Relaxed structures: P42/mnm GeO2(110) on F-43m GaSb(110)

3 cells of GeO2(110) on 2 of GaSb(110), with [1-10] along [001]; the film is strained by +0.2% and −1.8% in the plane and +0.1% along its normal. The learned potential PET-MAD placed the film on the substrate, for up to three pairs of terminations. DFT then relaxed up to 6 Å on each side of the interface, with the rest of the substrate held and the rest of the film rigid, and the same atoms of each slab alone.

The strained slab of P42/mnm GeO2(110) alone (36 Ge and 72 O atoms), relaxed in r2SCAN+rVV10:
108
Lattice="0 6.1097 0 -8.6404 0 0 0 0 32" pbc="T T F"
O -6.474 5.146 6.948
O -3.594 5.147 6.947
O -0.714 5.147 6.947
Ge -7.915 5.146 8.012
Ge -5.034 5.146 8.012
Ge -2.154 5.147 8.012
O -7.915 0.952 8.071
O -5.034 0.952 8.071
O -2.155 0.952 8.071
O -7.915 3.231 8.071
O -5.035 3.231 8.071
O -2.155 3.231 8.071
Ge -6.475 2.091 8.356
Ge -3.595 2.092 8.356
Ge -0.715 2.092 8.357
O -6.474 5.145 9.399
O -3.594 5.148 9.399
O -0.713 5.147 9.399
O -6.474 2.092 10.144
O -3.594 2.091 10.144
O -0.714 2.092 10.144
O -7.914 0.24 11.33
O -5.034 0.24 11.329
O -2.154 0.24 11.33
O -7.914 3.943 11.33
O -5.034 3.943 11.33
O -2.154 3.943 11.331
Ge -6.474 5.147 11.261
Ge -3.594 5.146 11.261
Ge -0.714 5.146 11.261
Ge -7.914 2.091 11.385
Ge -5.034 2.091 11.385
Ge -2.154 2.091 11.385
O -6.474 2.092 12.543
O -3.594 2.092 12.543
O -0.714 2.092 12.543
O -6.474 5.146 13.228
O -3.594 5.146 13.228
O -0.714 5.146 13.228
O -7.912 0.901 14.442
O -5.032 0.901 14.442
O -2.152 0.901 14.442
Ge -6.473 2.092 14.443
Ge -3.592 2.092 14.443
Ge -0.712 2.092 14.443
O -7.913 3.283 14.442
O -5.032 3.283 14.442
O -2.152 3.283 14.442
Ge -7.914 5.147 14.443
Ge -5.034 5.147 14.443
Ge -2.154 5.147 14.443
O -6.474 5.147 15.658
O -3.594 5.147 15.658
O -0.714 5.147 15.658
O -6.474 2.092 16.343
O -3.594 2.092 16.343
O -0.714 2.092 16.343
O -7.913 0.229 17.557
O -5.032 0.229 17.557
O -2.152 0.229 17.557
Ge -7.914 2.092 17.558
Ge -5.034 2.092 17.558
Ge -2.154 2.092 17.558
O -7.912 3.956 17.557
O -5.032 3.956 17.557
O -2.152 3.956 17.557
Ge -6.473 5.147 17.558
Ge -3.592 5.147 17.558
Ge -0.712 5.147 17.558
O -6.474 2.092 18.773
O -3.594 2.092 18.773
O -0.714 2.092 18.773
O -6.474 5.146 19.458
O -3.594 5.146 19.458
O -0.714 5.146 19.458
Ge -7.914 5.145 20.614
Ge -5.034 5.145 20.614
Ge -2.154 5.145 20.614
O -7.913 0.887 20.669
O -5.033 0.887 20.669
O -2.153 0.887 20.669
Ge -6.474 2.091 20.73
Ge -3.594 2.091 20.73
Ge -0.714 2.091 20.73
O -7.914 3.294 20.673
O -5.034 3.294 20.673
O -2.154 3.294 20.673
O -6.474 5.146 21.858
O -3.594 5.146 21.858
O -0.714 5.146 21.858
O -6.473 2.088 22.6
O -3.592 2.088 22.6
O -0.712 2.088 22.6
Ge -6.474 5.146 23.646
Ge -3.594 5.146 23.646
Ge -0.714 5.146 23.646
O -7.913 4.01 23.945
O -5.033 4.01 23.945
O -2.153 4.01 23.945
O -7.915 0.171 23.953
O -5.034 0.171 23.953
O -2.154 0.171 23.953
Ge -7.916 2.091 23.976
Ge -5.035 2.091 23.976
Ge -2.155 2.091 23.976
O -6.476 2.095 25.047
O -3.596 2.095 25.047
O -0.716 2.095 25.047
